Relaxed point defects in AgCuGa2O4 (P-6m2)

Each is one defect in a periodic cell, named by the atoms that it adds and removes. Nearby atoms may have rearranged, and its site needn't be the most stable one. Unless it was free, the lattice is the bulk crystal's, which may come from another functional.

Cu in place of one O atom (Ag12Cu13Ga24O47, charge +1), relaxed in r2SCAN:
96
Lattice="8.9266 5.1538 0 0 10.3076 0 0 0 11.9235" pbc="T T T"
Ag 1.48 2.572 0.029
Ag 0.001 5.136 0.022
Ag 7.447 7.727 0.028
O -0.001 5.094 2.128
O 2.971 5.101 2.091
O 5.938 5.094 2.073
O 1.495 7.682 2.074
O 4.48 7.677 2.083
O 2.986 10.25 2.076
O 0 10.281 2.099
O 5.954 10.256 2.093
O 4.444 12.83 2.082
O 7.431 12.838 2.075
O 1.439 2.535 2.161
O 7.485 7.692 2.16
Ga 7.376 5.966 3.017
Ga 0.001 8.507 3.047
Ga 1.548 11.118 3.025
Ga 2.982 3.395 3.11
Ga 1.49 5.971 3.091
Ga 4.449 5.962 3.097
Ga 2.995 8.526 3.066
Ga 5.944 8.55 3.111
Ga 4.477 11.116 3.099
Ga 7.437 11.125 3.092
Ga 5.931 13.681 3.065
Ga -0.001 3.412 3.21
O 4.48 4.247 4.104
O 1.528 4.281 4.143
O 0.001 6.831 4.101
O 2.974 6.834 4.102
O 5.938 6.819 4.096
O 1.477 9.366 4.104
O 4.448 9.4 4.106
O 7.401 9.438 4.142
O 2.99 11.975 4.099
O 5.954 11.992 4.103
O 7.454 14.526 4.107
Cu 8.92 5.716 4.911
Cu 5.993 6.859 5.948
Cu 2.931 1.711 5.951
Cu 0.002 2.471 5.994
Cu 4.479 4.273 5.956
Cu 1.561 4.37 5.986
Cu 0 6.86 5.955
Cu 2.975 6.862 5.955
Cu 1.589 9.301 5.966
Cu 4.447 9.426 5.958
Cu 7.37 9.525 5.984
Cu 5.951 12.026 5.955
Cu 7.334 14.456 5.969
O 2.966 1.743 7.798
O 0.001 1.784 7.819
O 1.49 4.326 7.827
O 4.461 4.313 7.8
O 7.431 4.303 7.799
O 0 6.886 7.804
O 2.977 6.889 7.801
O 5.962 6.897 7.795
O 1.496 9.457 7.797
O 4.467 9.467 7.802
O 7.438 9.481 7.826
O 5.95 12.044 7.801
Ga 1.48 0.892 8.798
Ga 2.976 3.456 8.827
Ga 5.949 3.457 8.82
Ga 1.489 6.037 8.829
Ga 4.469 6.035 8.807
Ga 7.446 6.046 8.797
Ga 0 8.61 8.807
Ga 2.978 8.61 8.819
Ga 5.95 8.61 8.826
Ga 4.457 11.188 8.808
Ga 7.437 11.192 8.829
Ga 0 3.461 8.878
O 1.499 2.601 9.847
O 4.465 2.597 9.816
O -0.001 5.185 9.844
O 2.984 5.179 9.823
O 5.955 5.177 9.804
O 8.926 5.176 9.793
O 4.461 7.75 9.816
O 1.487 7.753 9.816
O 7.425 7.756 9.846
O 2.97 10.33 9.805
O 5.943 10.333 9.823
O 7.439 12.907 9.817
Ag 2.978 5.14 11.915
Ag 5.951 5.141 11.89
Ag 1.49 7.716 11.9
Ag 4.471 7.716 11.906
Ag 0.002 10.296 11.894
Ag 2.977 10.296 11.892
Ag 5.949 10.295 11.916
Ag 4.456 12.87 11.906
Ag 7.438 12.87 11.901

Cu in place of one O atom (Ag12Cu13Ga24O47, charge +3), loosely relaxed in r2SCAN:
96
Lattice="8.9266 5.1538 0 0 10.3076 0 0 0 11.9235" pbc="T T T"
Ag 0.011 0.009 0.019
O 5.912 5.1 2.046
O 3.074 10.243 2.045
O 1.46 2.498 2.149
O 2.952 5.105 2.086
O 0.003 5.199 2.052
O 1.503 7.737 2.082
O 4.516 7.679 2.083
O 6.021 10.268 2.113
O 4.457 12.837 2.099
O 7.459 12.914 2.09
O 0.03 0.078 2.197
O 7.518 7.683 2.158
Ga 0.047 3.534 2.912
Ga 7.338 5.924 2.983
Ga 1.651 11.06 2.984
Ga 2.995 3.404 3.106
Ga 1.509 6.027 3.078
Ga 4.444 5.965 3.063
Ga 3.031 8.534 3.057
Ga 0.023 8.576 3.109
Ga 5.959 8.563 3.096
Ga 4.519 11.126 3.092
Ga 7.458 11.201 3.064
Ga 5.943 13.705 3.077
O 1.471 4.26 4.084
O 4.477 4.268 4.107
O 7.453 4.309 4.098
O 0.013 6.85 4.105
O 3 6.84 4.098
O 5.999 6.831 4.096
O 1.54 9.42 4.086
O 4.49 9.415 4.107
O 2.965 11.975 4.102
O 5.977 12.006 4.113
O 7.471 9.382 4.163
Cu 8.292 7.858 5.261
Cu 1.421 4.227 5.928
Cu 7.453 4.341 5.942
Cu 6.008 6.835 5.945
Cu 2.978 6.861 5.946
Cu 1.642 9.237 5.932
Cu 2.904 11.977 5.949
Cu 4.467 4.289 5.95
Cu 4.483 9.437 5.957
Cu 7.233 9.801 6.012
Cu 5.955 12.047 5.961
Cu 8.919 12.022 5.957
Cu 0.423 0.903 6.194
O 2.944 1.728 7.789
O 1.461 4.298 7.764
O 4.451 4.31 7.778
O 7.438 4.32 7.781
O 2.964 6.889 7.778
O 5.951 6.891 7.779
O 8.907 6.892 7.821
O 1.474 9.466 7.771
O 4.452 9.467 7.793
O 7.403 9.501 7.823
O 5.938 12.05 7.797
O 8.909 12.045 7.792
Ga 2.958 3.455 8.804
Ga 5.934 3.455 8.808
Ga 1.475 6.031 8.796
Ga 4.45 6.03 8.797
Ga 7.424 6.034 8.826
Ga 2.969 8.602 8.812
Ga 5.937 8.612 8.821
Ga 8.907 8.618 8.808
Ga 4.45 11.187 8.809
Ga 7.422 11.195 8.849
Ga 8.915 13.759 8.813
Ga 1.482 0.885 8.881
O 1.474 2.611 9.822
O 4.443 2.596 9.803
O 2.959 5.171 9.788
O 5.937 5.171 9.79
O 8.919 5.162 9.827
O 4.455 7.74 9.801
O 1.48 7.751 9.799
O 7.426 7.754 9.814
O 2.964 10.318 9.804
O 5.924 10.333 9.831
O 8.926 10.329 9.8
O 7.424 12.915 9.812
Ag 1.492 2.568 11.916
Ag 2.966 5.144 11.888
Ag 5.933 5.139 11.865
Ag 0.004 5.179 11.868
Ag 1.495 7.737 11.893
Ag 4.477 7.712 11.892
Ag 7.449 7.723 11.914
Ag 3.01 10.287 11.875
Ag 5.966 10.305 11.919
Ag 4.459 12.873 11.901
Ag 7.44 12.906 11.903

Cu in place of one O atom (Ag12Cu13Ga24O47, charge -1), loosely relaxed in r2SCAN:
96
Lattice="8.9266 5.1538 0 0 10.3076 0 0 0 11.9235" pbc="T T T"
Ag 1.45 2.485 0.019
Ag 0.001 5.148 0.019
Ag 2.978 5.15 0.022
Ag 6.05 5.156 0.018
Ag 7.485 7.642 0.018
Ag 4.468 7.727 0.018
Ag 1.447 7.789 0.017
Ag 2.9 10.311 0.018
Ag 5.954 10.306 0.022
Ag 4.467 12.884 0.019
Ag 7.495 12.959 0.018
Cu 8.905 5.173 1.679
O 1.49 2.599 2.144
O 4.45 2.57 2.112
O 5.925 5.142 2.141
O 2.973 5.153 2.107
O 1.504 7.715 2.143
O 4.474 7.724 2.109
O 7.436 7.758 2.141
O 2.996 10.301 2.144
O 5.949 10.31 2.107
O 8.926 10.322 2.112
O 7.42 12.871 2.143
Ga 2.968 3.444 3.111
Ga 5.929 3.423 3.108
Ga -0.001 3.461 3.107
Ga 1.497 6.016 3.112
Ga 4.459 6.003 3.108
Ga 2.994 8.578 3.106
Ga 5.957 8.598 3.109
Ga 4.465 11.157 3.112
Ga 7.428 11.169 3.112
Ga 1.495 0.866 3.229
Ga 7.429 6.018 3.24
Ga 8.924 13.734 3.223
O 2.988 1.726 4.135
O 1.491 4.321 4.132
O 4.441 4.285 4.131
O 2.997 6.859 4.13
O 5.939 6.879 4.134
O 4.485 9.436 4.131
O 7.436 9.472 4.131
O 5.93 12.009 4.132
O 8.926 12.012 4.133
O 0.003 1.801 4.177
O 1.549 9.412 4.168
O 7.369 14.558 4.176
Cu 3.042 1.765 5.968
Cu 0.008 1.937 5.966
Cu 1.496 4.328 5.984
Cu 4.431 4.286 5.984
Cu 3.001 6.852 5.982
Cu 5.876 6.914 5.967
Cu 1.653 9.35 5.96
Cu 4.493 9.436 5.982
Cu 7.43 9.481 5.984
Cu 8.917 11.947 5.966
Cu 5.925 12.001 5.984
Cu 7.254 14.484 5.965
O 3.011 1.741 7.802
O 7.335 4.236 7.755
O 1.495 4.322 7.836
O 4.436 4.289 7.837
O 2.993 6.853 7.834
O 5.913 6.893 7.802
O 8.925 6.99 7.755
O 1.583 9.393 7.752
O 4.488 9.442 7.834
O 7.43 9.474 7.837
O 5.931 12.005 7.836
O 8.924 11.983 7.801
Ga 1.517 0.88 8.682
Ga 7.404 6.032 8.685
Ga 8.922 13.707 8.682
Ga 5.936 3.428 8.849
Ga 2.986 8.583 8.844
Ga 8.925 8.606 8.85
Ga 2.967 3.443 8.854
Ga 1.495 6.016 8.85
Ga 4.46 6.004 8.853
Ga 5.956 8.596 8.853
Ga 4.463 11.158 8.851
Ga 7.428 11.169 8.854
O 8.922 5.156 9.374
O 1.489 2.563 9.803
O 5.961 5.164 9.805
O 1.471 7.736 9.801
O 7.434 7.715 9.806
O 2.961 10.318 9.801
O 7.451 12.889 9.803
O 4.458 2.574 9.851
O 2.974 5.156 9.861
O 4.464 7.729 9.85
O 5.948 10.307 9.861
O 8.925 10.313 9.851
Ag 0.042 10.277 11.375

Cu in place of one Ga atom (Ag12Cu13Ga23O48, charge -2), loosely relaxed in r2SCAN:
96
Lattice="8.9266 5.1538 0 0 10.3076 0 0 0 11.9235" pbc="T T T"
Ag 1.485 2.606 0.004
Ag 4.462 2.578 0.001
Ag 8.891 5.135 0.003
Ag 0.002 5.151 0.004
Ag 2.973 5.152 0.007
Ag 5.952 5.151 0.004
Ag 1.486 7.732 0.002
Ag 4.461 7.731 0.01
Ag 2.977 10.305 0.013
Ag 5.949 10.308 0.01
Ag 7.436 12.885 0.007
O 1.487 2.675 2.062
O 2.98 5.166 2.106
O 5.935 5.155 2.104
O 1.487 7.711 2.088
O 4.464 7.721 2.106
O 7.418 7.74 2.084
O 3.058 10.257 2.072
O 5.957 10.307 2.105
O 8.915 10.317 2.102
O 4.477 12.891 2.088
O 7.429 12.87 2.109
O 8.844 15.412 2.062
Cu 1.482 0.856 3.136
Ga 0.01 3.417 3.094
Ga 2.962 3.417 3.098
Ga 5.95 3.437 3.104
Ga 1.485 6.009 3.103
Ga 4.463 6.01 3.106
Ga 7.458 6.009 3.094
Ga 0.007 8.607 3.098
Ga 2.963 8.608 3.106
Ga 5.948 8.59 3.104
Ga 4.439 11.165 3.105
Ga 7.438 11.164 3.106
O 3.083 1.782 4.146
O 1.486 4.307 4.122
O 4.47 4.303 4.111
O 7.427 4.287 4.122
O 2.982 6.858 4.111
O 5.94 6.873 4.11
O 8.814 6.934 4.137
O 1.484 9.317 4.147
O 4.476 9.44 4.127
O 7.432 9.455 4.11
O 5.964 12.024 4.111
O 8.922 12.011 4.11
Cu 3.054 1.764 5.962
Cu 1.492 4.3 5.958
Cu 4.456 4.285 5.954
Cu 0.008 6.876 5.952
Cu 2.972 6.877 5.954
Cu 5.953 6.873 5.952
Cu 8.888 6.89 5.954
Cu 1.482 9.363 5.962
Cu 4.464 9.448 5.964
Cu 7.438 9.445 5.952
Cu 5.938 12.022 5.955
Cu 7.439 14.599 5.958
O 0.002 1.718 7.805
O 1.49 4.295 7.809
O 4.462 4.292 7.807
O 0.003 6.872 7.806
O 2.977 6.873 7.808
O 5.951 6.872 7.805
O 1.491 9.446 7.813
O 4.463 9.449 7.816
O 7.439 9.449 7.806
O 2.98 12.024 7.813
O 5.949 12.023 7.808
O 7.44 14.601 7.807
Ga 1.488 0.859 8.811
Ga 0.002 3.434 8.813
Ga 2.974 3.433 8.819
Ga 5.951 3.435 8.814
Ga 1.488 6.012 8.814
Ga 4.463 6.011 8.812
Ga 7.441 6.012 8.812
Ga 0.001 8.59 8.816
Ga 2.974 8.59 8.822
Ga 5.951 8.589 8.815
Ga 4.462 11.167 8.823
Ga 7.44 11.168 8.812
O 0.003 0.002 9.81
O 1.486 2.573 9.814
O 4.465 2.579 9.818
O 2.976 5.154 9.812
O 5.95 5.156 9.807
O 1.487 7.727 9.818
O 4.464 7.729 9.817
O 7.438 7.731 9.81
O 2.972 10.308 9.822
O 5.953 10.307 9.817
O 8.925 10.307 9.81
O 7.439 12.883 9.809
Ag 7.443 7.727 11.919

Cu in place of one Ga atom (Ag12Cu13Ga23O48, charge -1, atomic moments summing to 1 μB), loosely relaxed in r2SCAN:
96
Lattice="8.9266 5.1538 0 0 10.3076 0 0 0 11.9235" pbc="T T T"
Ag 4.462 2.578 0.001
Ag 2.977 5.158 0.004
Ag 5.948 5.153 0
Ag 1.485 7.73 0.001
Ag 4.46 7.735 0.009
Ag 2.957 10.317 0.027
Ag 5.946 10.307 0.009
Ag 8.926 10.31 0
Ag 7.436 12.88 0.004
O 1.496 2.685 2.049
O 8.836 15.398 2.049
O 2.981 5.169 2.094
O 5.933 5.153 2.09
O 1.487 7.715 2.082
O 4.455 7.736 2.101
O 7.426 7.736 2.082
O 2.991 10.296 2.117
O 5.94 10.309 2.101
O 8.916 10.321 2.09
O 4.474 12.889 2.082
O 7.427 12.869 2.094
Cu 1.483 0.859 3.108
Ga 0.016 3.425 3.079
Ga 2.969 3.427 3.096
Ga 5.949 3.434 3.1
Ga 1.486 6.012 3.1
Ga 4.463 6.016 3.102
Ga 7.455 6.001 3.079
Ga 0.002 8.596 3.096
Ga 2.955 8.599 3.12
Ga 5.949 8.588 3.101
Ga 4.442 11.176 3.12
Ga 7.434 11.162 3.102
O 3.066 1.785 4.145
O 1.486 4.306 4.114
O 4.472 4.306 4.108
O 7.426 4.288 4.114
O 2.981 6.857 4.114
O 5.957 6.869 4.103
O 8.901 6.885 4.094
O 1.472 9.332 4.145
O 4.472 9.442 4.12
O 7.443 9.441 4.103
O 5.964 12.025 4.114
O 8.919 12.009 4.108
Cu 8.909 6.879 5.935
Cu 3.033 1.755 5.967
Cu 1.492 4.301 5.958
Cu 4.46 4.288 5.955
Cu 0.004 6.874 5.955
Cu 2.971 6.875 5.961
Cu 5.963 6.87 5.951
Cu 1.481 9.38 5.967
Cu 4.467 9.445 5.965
Cu 7.444 9.436 5.951
Cu 5.943 12.024 5.961
Cu 7.435 14.596 5.957
O 0.001 1.716 7.797
O 1.49 4.295 7.811
O 4.464 4.294 7.811
O 0 6.871 7.811
O 2.977 6.873 7.816
O 5.952 6.872 7.807
O 1.49 9.444 7.819
O 4.464 9.448 7.819
O 7.439 9.447 7.807
O 2.98 12.025 7.819
O 5.95 12.023 7.816
O 7.439 14.6 7.81
Ga 0.001 3.433 8.812
Ga 2.976 3.435 8.821
Ga 5.951 3.436 8.819
Ga 1.488 6.012 8.819
Ga 4.465 6.012 8.818
Ga 7.441 6.012 8.812
Ga 0 8.589 8.821
Ga 2.976 8.591 8.828
Ga 5.952 8.589 8.819
Ga 1.488 11.165 8.814
Ga 4.462 11.165 8.828
Ga 7.439 11.165 8.818
O 0.001 0.002 9.819
O 1.485 2.574 9.818
O 4.465 2.578 9.826
O 2.976 5.154 9.824
O 5.953 5.155 9.821
O 1.486 7.728 9.826
O 4.465 7.729 9.828
O 7.44 7.729 9.818
O 2.972 10.309 9.838
O 5.952 10.306 9.829
O 8.926 10.304 9.821
O 7.438 12.882 9.824
Ag 1.485 2.597 11.917
Ag 8.907 5.145 11.918
Ag 7.441 7.728 11.918

Ga in place of one O atom (Ag12Cu12Ga25O47, charge +1), loosely relaxed in r2SCAN:
96
Lattice="8.9266 5.1538 0 0 10.3076 0 0 0 11.9235" pbc="T T T"
Ag 1.491 2.585 0.019
Ag 7.431 7.74 0.002
O 8.91 15.403 2.049
O 1.434 2.553 2.129
O 2.967 5.118 2.088
O 5.933 5.112 2.08
O 1.489 7.697 2.07
O 4.464 7.697 2.084
O 7.463 7.717 2.113
O 2.955 10.275 2.096
O 5.935 10.273 2.099
O 8.909 10.312 2.078
O 4.431 12.847 2.089
O 7.406 12.849 2.079
Ga 7.399 5.983 2.98
Ga 8.915 8.637 3.038
Ga 1.486 11.133 3.042
Ga 8.914 13.67 3.043
Ga 2.967 3.41 3.105
Ga 1.486 5.999 3.074
Ga 4.447 5.981 3.095
Ga 2.979 8.546 3.072
Ga 5.931 8.564 3.107
Ga 4.446 11.132 3.099
Ga 7.414 11.149 3.092
Ga 5.918 13.696 3.074
O 1.482 4.291 4.094
O 4.46 4.265 4.106
O 2.967 6.837 4.103
O 5.942 6.839 4.089
O 1.469 9.35 4.11
O 4.445 9.416 4.11
O 7.432 9.423 4.104
O 2.967 12.004 4.11
O 5.932 11.991 4.11
O 8.916 11.985 4.097
O 7.437 14.515 4.114
Cu 8.84 5.783 4.893
Cu 0.007 6.879 5.946
Cu 5.993 6.853 5.937
Cu 2.946 1.73 5.957
Cu 4.458 4.303 5.954
Cu 1.581 4.44 5.961
Cu 2.957 6.864 5.95
Cu 1.552 9.361 5.959
Cu 4.457 9.461 5.954
Cu 7.421 9.499 5.964
Cu 5.928 12.011 5.955
Cu 7.343 14.471 5.967
Ga 0.153 2.499 6.129
O 2.971 1.758 7.804
O 4.474 4.331 7.795
O 7.441 4.322 7.793
O 1.506 4.35 7.829
O 0.011 6.905 7.792
O 2.991 6.908 7.791
O 5.978 6.908 7.786
O 1.505 9.486 7.793
O 4.475 9.486 7.794
O 7.453 9.491 7.82
O 5.953 12.058 7.793
O 0.02 1.795 7.895
Ga 1.503 0.895 8.843
Ga 2.993 3.481 8.825
Ga 5.957 3.47 8.814
Ga 7.444 6.049 8.819
Ga 1.507 6.062 8.821
Ga 4.478 6.05 8.805
Ga 0.011 8.624 8.801
Ga 2.989 8.626 8.81
Ga 5.957 8.629 8.814
Ga 4.472 11.203 8.812
Ga 7.443 11.21 8.813
Ga 0.011 3.491 8.932
O 0.006 0.025 9.794
O 4.476 2.612 9.811
O 0.011 5.214 9.831
O 2.995 5.201 9.821
O 5.962 5.19 9.802
O 1.5 7.772 9.802
O 4.473 7.765 9.802
O 7.424 7.772 9.837
O 2.988 10.342 9.811
O 5.957 10.348 9.816
O 7.446 12.92 9.8
O 1.524 2.626 9.851
Ag 4.46 2.575 11.908
Ag 2.981 5.157 11.912
Ag 5.951 5.153 11.895
Ag 1.494 7.732 11.894
Ag 4.468 7.732 11.901
Ag 2.975 10.309 11.91
Ag 5.945 10.309 11.915
Ag 8.924 10.329 11.914
Ag 7.432 12.883 11.897
Ag 8.924 15.429 11.878

Ga in place of one O atom (Ag12Cu12Ga25O47, charge +3), loosely relaxed in r2SCAN:
96
Lattice="8.9266 5.1538 0 0 10.3076 0 0 0 11.9235" pbc="T T T"
Ag 8.849 15.415 0.007
Ga 1.239 0.72 1.901
O 1.477 2.59 2.031
O 2.978 10.297 2.036
O 4.436 2.562 2.086
O 2.957 5.146 2.077
O 5.965 5.155 2.084
O 4.455 7.723 2.079
O 7.448 7.692 2.1
O 1.456 7.761 2.102
O 5.935 10.302 2.076
O 8.914 10.31 2.077
O 7.446 12.903 2.084
Ga 2.969 3.432 3.066
Ga 5.936 3.429 3.06
Ga 1.482 5.986 3.082
Ga 4.426 6.009 3.073
Ga 7.316 6.064 3.149
Ga 2.98 8.577 3.062
Ga 5.923 8.601 3.08
Ga 8.917 8.604 3.057
Ga 7.416 11.14 3.074
Ga 4.456 11.164 3.066
Ga 8.91 13.614 3.154
O 7.521 4.344 4.034
O 1.478 4.245 4.087
O 4.472 4.295 4.089
O 8.877 6.85 4.103
O 2.947 6.87 4.097
O 5.891 6.891 4.124
O 1.45 9.41 4.113
O 7.423 9.424 4.094
O 4.418 9.465 4.088
O 5.957 12.034 4.09
O 8.911 11.964 4.126
O 3.036 12.059 4.167
Ga 1.508 11.177 4.871
Cu 1.471 4.295 5.942
Cu 4.478 4.312 5.942
Cu 7.452 4.305 5.921
Cu 2.957 6.844 5.949
Cu 4.462 9.432 5.943
Cu 7.401 9.442 5.948
Cu 5.974 12.026 5.944
Cu 5.894 6.884 5.97
Cu 8.591 7.023 5.99
Cu 1.461 9.083 5.996
Cu 8.905 11.973 5.971
Cu 3.3 12.21 6.024
O 1.471 4.291 7.781
O 4.45 4.286 7.782
O 2.96 6.857 7.787
O 5.934 6.86 7.8
O 8.884 6.875 7.79
O 1.473 9.408 7.794
O 4.453 9.434 7.783
O 7.419 9.44 7.787
O 2.989 12.029 7.806
O 5.94 12.015 7.784
O 8.91 12.015 7.8
O 7.42 14.59 7.768
Ga 1.464 0.845 8.778
Ga 2.962 3.438 8.814
Ga 5.937 3.427 8.802
Ga 1.47 6.001 8.813
Ga 4.446 6.001 8.814
Ga 7.416 5.996 8.821
Ga 2.968 8.568 8.813
Ga 5.934 8.578 8.813
Ga 8.904 8.591 8.81
Ga 4.46 11.151 8.816
Ga 7.422 11.156 8.815
Ga 8.901 13.731 8.823
O 1.468 2.561 9.762
O 2.96 5.145 9.809
O 5.933 5.139 9.811
O 8.907 5.142 9.782
O 1.473 7.717 9.815
O 4.447 7.718 9.811
O 7.421 7.723 9.813
O 2.953 10.298 9.765
O 5.937 10.297 9.81
O 8.909 10.298 9.812
O 4.453 12.878 9.811
O 7.418 12.877 9.811
Ag 1.493 2.673 11.818
Ag 3.059 10.262 11.822
Ag 4.457 2.573 11.898
Ag 5.935 5.147 11.897
Ag 2.97 5.169 11.897
Ag 1.471 7.731 11.903
Ag 4.466 7.71 11.897
Ag 7.432 7.716 11.901
Ag 5.967 10.298 11.897
Ag 8.911 10.322 11.898
Ag 7.426 12.88 11.898

Ga in place of one O atom (Ag12Cu12Ga25O47, charge -1), loosely relaxed in r2SCAN:
96
Lattice="8.9266 5.1538 0 0 10.3076 0 0 0 11.9235" pbc="T T T"
Ag 1.476 2.372 0.001
Ag 0.022 5.025 0.018
Ag 3.062 4.971 0.023
Ag 6.046 5.163 0.006
Ag 7.472 7.646 0.005
Ag 4.501 7.713 0.021
Ag 6.122 10.319 0.023
Ag 3.399 10.389 0.048
Ag 4.591 12.914 0.018
Ag 7.607 12.977 -0.001
Ag 1.656 7.276 0.053
Ga 8.487 5.43 1.162
O 1.422 2.581 2.123
O 4.416 2.599 2.12
O 2.916 5.158 2.118
O 4.423 7.756 2.131
O 8.885 10.341 2.12
O 5.915 10.362 2.117
O 7.398 12.939 2.121
O 5.823 5.159 2.158
O 1.45 7.733 2.178
O 7.368 7.849 2.165
O 2.953 10.345 2.175
Ga 2.929 3.461 3.116
Ga 5.887 3.463 3.121
Ga 1.44 6.035 3.141
Ga 4.395 6.036 3.131
Ga 2.935 8.614 3.106
Ga 5.897 8.642 3.133
Ga 8.871 8.638 3.122
Ga 4.423 11.2 3.14
Ga 7.396 11.2 3.116
Ga 1.469 0.893 3.168
Ga 7.356 6.065 3.229
Ga 8.89 13.75 3.152
O 2.937 1.769 4.144
O 1.442 4.317 4.131
O 7.388 4.308 4.137
O 2.94 6.89 4.145
O 8.893 6.916 4.14
O 1.431 9.486 4.122
O 4.428 9.475 4.144
O 8.864 12.043 4.141
O 5.909 12.058 4.131
O 4.401 4.311 4.15
O 5.888 6.909 4.155
O 7.393 9.503 4.151
Cu 1.529 9.429 5.945
Cu 2.982 1.78 5.979
Cu 7.341 4.243 5.957
Cu 1.478 4.301 5.984
Cu 4.415 4.29 5.991
Cu 2.984 6.865 5.987
Cu 5.89 6.902 5.991
Cu 8.925 6.985 5.959
Cu 4.47 9.448 5.987
Cu 7.418 9.501 5.992
Cu 5.941 12.033 5.983
Cu 8.875 11.995 5.975
O 2.996 1.73 7.812
O 0 1.78 7.77
O 1.5 4.304 7.831
O 4.448 4.282 7.834
O 7.384 4.266 7.768
O 2.997 6.847 7.83
O 5.945 6.873 7.822
O 1.546 9.418 7.757
O 4.493 9.442 7.83
O 7.441 9.47 7.833
O 5.948 12.01 7.83
O 8.926 12.001 7.809
Ga 1.487 0.864 8.735
Ga 8.922 13.743 8.727
Ga 0.005 3.439 8.834
Ga 1.497 6.013 8.835
Ga 4.47 6.002 8.846
Ga 7.436 6.016 8.788
Ga 2.992 8.579 8.823
Ga 5.963 8.589 8.843
Ga 4.469 11.159 8.835
Ga 5.952 13.737 8.833
Ga 2.976 3.431 8.852
Ga 7.443 11.168 8.85
O 8.919 5.158 9.591
O 1.493 2.559 9.811
O 0.013 5.148 9.84
O 5.95 5.146 9.804
O 1.489 7.736 9.788
O 4.475 7.725 9.838
O 7.442 7.738 9.8
O 2.975 10.304 9.792
O 4.476 12.875 9.841
O 7.457 12.888 9.807
O 2.982 5.141 9.855
O 5.964 10.307 9.855
Ag 0.939 9.709 11.439

Ga in place of one O atom (Ag12Cu12Ga25O47, charge +2, atomic moments summing to 0.8 μB), loosely relaxed in r2SCAN:
96
Lattice="8.9266 5.1538 0 0 10.3076 0 0 0 11.9235" pbc="T T T"
Ag 1.484 2.581 0.024
Ag 7.44 7.736 0.009
O 2.958 5.119 2.093
O 5.919 5.108 2.07
O 1.494 7.718 2.073
O 4.478 7.697 2.085
O 7.486 7.71 2.141
O 2.981 10.272 2.082
O 5.953 10.276 2.101
O 8.917 10.339 2.07
O 4.426 12.847 2.089
O 7.413 12.873 2.081
O 8.916 15.452 2.097
O 1.419 2.545 2.158
Ga 7.358 5.975 2.974
Ga 8.92 8.682 3.021
Ga 1.539 11.121 3.026
Ga 8.92 13.679 3.041
Ga 2.97 3.414 3.111
Ga 1.491 6.014 3.079
Ga 4.44 5.984 3.093
Ga 2.995 8.549 3.066
Ga 5.938 8.569 3.112
Ga 4.465 11.135 3.097
Ga 7.421 11.165 3.09
Ga 5.912 13.7 3.066
O 1.478 4.292 4.106
O 4.463 4.269 4.107
O 5.949 6.837 4.091
O 2.969 6.851 4.104
O 1.47 9.386 4.11
O 4.452 9.422 4.11
O 7.447 9.43 4.109
O 2.965 11.999 4.109
O 5.942 12.006 4.109
O 8.921 12.001 4.099
O 7.45 14.549 4.119
Cu 8.843 5.689 4.914
Cu 0.005 6.89 5.949
Cu 5.974 6.853 5.943
Cu 2.95 1.723 5.958
Cu 4.464 4.299 5.955
Cu 1.553 4.412 5.968
Cu 2.967 6.867 5.952
Cu 1.585 9.343 5.966
Cu 4.462 9.455 5.956
Cu 7.431 9.496 5.967
Cu 5.936 12.026 5.955
Cu 7.303 14.449 5.978
Ga 0.129 2.452 6.082
O 0.016 1.797 7.849
O 2.967 1.755 7.799
O 1.496 4.337 7.821
O 4.467 4.325 7.794
O 7.435 4.318 7.799
O 0.007 6.902 7.791
O 2.985 6.901 7.79
O 5.973 6.904 7.786
O 1.503 9.48 7.795
O 4.474 9.481 7.794
O 7.454 9.482 7.813
O 5.952 12.055 7.792
Ga 1.501 0.892 8.832
Ga 2.987 3.473 8.825
Ga 5.952 3.466 8.819
Ga 4.471 6.045 8.805
Ga 7.439 6.046 8.815
Ga 1.501 6.06 8.819
Ga 0.006 8.623 8.804
Ga 2.987 8.621 8.812
Ga 5.954 8.623 8.816
Ga 4.47 11.198 8.811
Ga 7.44 11.209 8.813
Ga 0.006 3.487 8.924
O 0.004 0.036 9.795
O 1.51 2.616 9.848
O 4.47 2.606 9.812
O 0.007 5.209 9.826
O 2.985 5.192 9.819
O 5.955 5.188 9.802
O 1.494 7.77 9.806
O 4.47 7.76 9.805
O 7.429 7.764 9.837
O 2.985 10.34 9.808
O 5.958 10.342 9.815
O 7.445 12.919 9.807
Ag 4.455 2.573 11.906
Ag 5.94 5.149 11.886
Ag 2.975 5.156 11.911
Ag 1.495 7.739 11.893
Ag 4.47 7.73 11.901
Ag 0 10.302 11.893
Ag 2.983 10.306 11.897
Ag 5.951 10.31 11.913
Ag 8.925 10.34 11.904
Ag 7.432 12.891 11.897
